Relaxed structures: Nb7Ir6

Films of Nb7Ir6 with (10-11) faces were cut to different thicknesses. Each has the bulk's composition, and bare surfaces. The in-plane lattice was held at the bulk's, and all atoms relaxed.

Nb7Ir6 (R-3m), relaxed in PBEsol:
{"group": "R-3m", "cell": {"a": 5.239, "c": 26.558}, "sites": [["Ir", "18h", 0.0056, 0.5028, 0.4124], ["Nb", "3a", 0, 0, 0], ["Nb", "6c", 0, 0, 0.1661], ["Nb", "6c", 0, 0, 0.3482], ["Nb", "6c", 0, 0, 0.4515]]}

Nb7Ir6 (R-3m), relaxed in r2SCAN+rVV10:
{"group": "R-3m", "cell": {"a": 5.26, "c": 26.595}, "sites": [["Ir", "18h", 0.0058, 0.5029, 0.4123], ["Nb", "3a", 0, 0, 0], ["Nb", "6c", 0, 0, 0.166], ["Nb", "6c", 0, 0, 0.3483], ["Nb", "6c", 0, 0, 0.4514]]}

The (10-11) surface of Nb7Ir6 (R-3m), 4.5 Å film, relaxed in r2SCAN:
13
Lattice="9.3924 -0.0077 0 -1.4771 5.0639 0 0 0 17.0388" pbc="T T F"
Ir 5.974 1.743 6.672
Nb 4.541 4.072 6.776
Nb 7.125 4.826 7.24
Nb 3.765 1.098 7.931
Ir 1.067 1.642 8.13
Ir 0.305 4.253 8.13
Nb 7.918 2.309 8.519
Ir 6.137 0.373 8.909
Ir 5.376 2.985 8.909
Nb 2.677 3.528 9.108
Nb 7.232 4.857 9.799
Nb 1.902 0.555 10.263
Ir 0.468 2.884 10.367

The (10-11) surface of Nb7Ir6 (R-3m), 4.5 Å film, relaxed in PBEsol:
13
Lattice="9.3552 0.0001 0 -1.4671 5.0296 0 0 0 17.0388" pbc="T T F"
Ir 5.945 1.734 6.738
Nb 4.467 4.032 6.847
Nb 7.057 4.787 7.239
Nb 3.754 1.095 7.996
Ir 1.031 1.621 8.07
Ir 0.274 4.217 8.07
Nb 7.888 2.301 8.519
Ir 6.147 0.385 8.969
Ir 5.39 2.981 8.969
Nb 2.667 3.507 9.043
Nb 7.252 4.844 9.8
Nb 1.954 0.57 10.192
Ir 0.476 2.868 10.3

The (10-11) surface of Nb7Ir6 (R-3m), 8.9 Å film, relaxed in r2SCAN:
26
Lattice="9.3924 -0.0077 0 -1.4771 5.0639 0 0 0 21.5114" pbc="T T F"
Ir 5.849 1.706 6.642
Nb 4.463 4.049 6.795
Nb 7.032 4.798 7.255
Nb 3.711 1.083 7.946
Ir 1.107 1.653 8.131
Ir 0.345 4.265 8.131
Nb 7.942 2.317 8.27
Ir 6.219 0.43 8.965
Ir 5.475 2.981 8.965
Nb 2.713 3.539 9.301
Nb 7.276 4.87 10.049
Ir 0.215 2.81 10.316
Nb 1.997 0.582 10.506
Nb 4.448 1.297 11.005
Ir 4.753 4.134 11.195
Nb 7.084 2.066 11.463
Nb 2.255 3.405 12.21
Ir 0.226 1.45 12.547
Ir -0.507 3.963 12.547
Nb 6.418 4.62 13.241
Ir 5.338 0.227 13.38
Ir 4.622 2.679 13.38
Nb 2.734 0.797 13.565
Nb 7.329 2.138 14.256
Nb 0.504 2.895 14.716
Ir 0.596 0.174 14.869

The (10-11) surface of Nb7Ir6 (R-3m), 8.9 Å film, relaxed in PBEsol:
26
Lattice="9.3552 0.0001 0 -1.4671 5.0296 0 0 0 21.5114" pbc="T T F"
Ir 5.83 1.701 6.678
Nb 4.417 4.017 6.835
Nb 6.98 4.765 7.279
Nb 3.69 1.076 7.972
Ir 1.102 1.644 8.137
Ir 0.346 4.235 8.137
Nb 7.914 2.309 8.266
Ir 6.2 0.437 8.988
Ir 5.463 2.965 8.988
Nb 2.715 3.521 9.315
Nb 7.26 4.846 10.068
Ir 0.215 2.791 10.309
Nb 1.992 0.581 10.505
Nb 4.429 1.292 11.007
Ir 4.739 4.111 11.202
Nb 7.05 2.056 11.443
Nb 2.239 3.382 12.196
Ir 0.221 1.436 12.523
Ir -0.509 3.938 12.523
Nb 6.395 4.594 13.245
Ir 5.319 0.228 13.374
Ir 4.608 2.667 13.374
Nb 2.731 0.797 13.539
Nb 7.329 2.138 14.233
Nb 0.537 2.885 14.677
Ir 0.591 0.172 14.833

The (10-11) surface of Nb7Ir6 (R-3m), 13.4 Å film, relaxed in r2SCAN:
39
Lattice="9.3924 -0.0077 0 -1.4771 5.0639 0 0 0 25.9839" pbc="T T F"
Ir 5.814 1.696 6.598
Nb 4.43 4.04 6.778
Nb 7.018 4.795 7.237
Nb 3.686 1.075 7.933
Ir 1.09 1.647 8.138
Ir 0.328 4.261 8.138
Nb 7.926 2.312 8.244
Ir 6.197 0.43 8.923
Ir 5.456 2.97 8.923
Nb 2.696 3.534 9.297
Nb 7.298 4.876 10.001
Ir 0.194 2.804 10.311
Nb 1.997 0.583 10.556
Nb 4.433 1.293 11.038
Ir 4.715 4.123 11.126
Nb 7.104 2.072 11.383
Nb 2.247 3.403 12.235
Ir 0.262 1.472 12.564
Ir -0.465 3.963 12.564
Nb 6.443 4.627 12.992
Ir 5.435 0.234 13.42
Ir 4.708 2.725 13.42
Nb 2.723 0.794 13.749
Nb 7.258 2.117 14.601
Ir 0.255 0.074 14.858
Nb 0.537 2.904 14.946
Nb 2.973 3.614 15.428
Ir 4.776 1.393 15.673
Nb 5.587 4.377 15.983
Nb 2.274 0.663 16.687
Ir 8.906 1.22 17.061
Ir 8.166 3.76 17.061
Nb 6.437 1.878 17.74
Ir 3.88 2.55 17.846
Ir 3.165 5 17.846
Nb 1.284 3.122 18.051
Nb 5.867 4.459 18.747
Nb 0.54 0.158 19.206
Ir 8.549 2.494 19.386

The (10-11) surface of Nb7Ir6 (R-3m), 13.4 Å film, relaxed in PBEsol:
39
Lattice="9.3552 0.0001 0 -1.4671 5.0296 0 0 0 25.9839" pbc="T T F"
Ir 5.799 1.692 6.651
Nb 4.381 4.007 6.834
Nb 6.968 4.761 7.276
Nb 3.667 1.07 7.974
Ir 1.083 1.637 8.157
Ir 0.326 4.232 8.157
Nb 7.898 2.304 8.26
Ir 6.18 0.437 8.963
Ir 5.446 2.955 8.963
Nb 2.694 3.515 9.316
Nb 7.283 4.853 10.038
Ir 0.197 2.786 10.321
Nb 1.998 0.583 10.566
Nb 4.418 1.289 11.052
Ir 4.691 4.097 11.145
Nb 7.073 2.063 11.393
Nb 2.236 3.381 12.234
Ir 0.265 1.463 12.56
Ir -0.457 3.939 12.56
Nb 6.421 4.602 12.992
Ir 5.411 0.235 13.424
Ir 4.689 2.711 13.424
Nb 2.718 0.793 13.75
Nb 7.236 2.111 14.591
Ir 0.263 0.077 14.839
Nb 0.536 2.885 14.932
Nb 2.956 3.591 15.418
Ir 4.757 1.387 15.663
Nb 5.559 4.35 15.946
Nb 2.26 0.659 16.668
Ir 8.863 1.219 17.021
Ir 8.129 3.737 17.021
Nb 6.411 1.87 17.724
Ir 3.871 2.537 17.827
Ir 3.16 4.971 17.827
Nb 1.287 3.104 18.009
Nb 5.874 4.442 18.708
Nb 0.573 0.167 19.15
Ir 8.51 2.482 19.333

The (10-11) surface of Nb7Ir6 (R-3m), 13.4 Å film, relaxed in r2SCAN+rVV10:
39
Lattice="9.3702 -0.0066 0 -1.473 5.0499 0 0 0 25.9839" pbc="T T F"
Ir 5.806 1.694 6.615
Nb 4.41 4.026 6.791
Nb 6.995 4.78 7.243
Nb 3.677 1.073 7.947
Ir 1.087 1.643 8.145
Ir 0.327 4.249 8.145
Nb 7.908 2.307 8.254
Ir 6.184 0.43 8.936
Ir 5.445 2.962 8.936
Nb 2.691 3.525 9.311
Nb 7.285 4.865 10.014
Ir 0.193 2.796 10.316
Nb 1.995 0.582 10.561
Nb 4.422 1.29 11.043
Ir 4.705 4.112 11.133
Nb 7.082 2.066 11.388
Nb 2.241 3.393 12.237
Ir 0.261 1.468 12.563
Ir -0.464 3.952 12.563
Nb 6.428 4.615 12.992
Ir 5.422 0.234 13.421
Ir 4.698 2.718 13.421
Nb 2.718 0.793 13.747
Nb 7.247 2.114 14.596
Ir 0.254 0.074 14.851
Nb 0.537 2.896 14.941
Nb 2.964 3.604 15.423
Ir 4.766 1.39 15.668
Nb 5.571 4.365 15.97
Nb 2.268 0.661 16.673
Ir 8.884 1.218 17.048
Ir 8.145 3.75 17.048
Nb 6.421 1.873 17.73
Ir 3.872 2.543 17.839
Ir 3.159 4.987 17.839
Nb 1.282 3.114 18.036
Nb 5.861 4.449 18.741
Nb 0.549 0.16 19.193
Ir 8.523 2.486 19.369
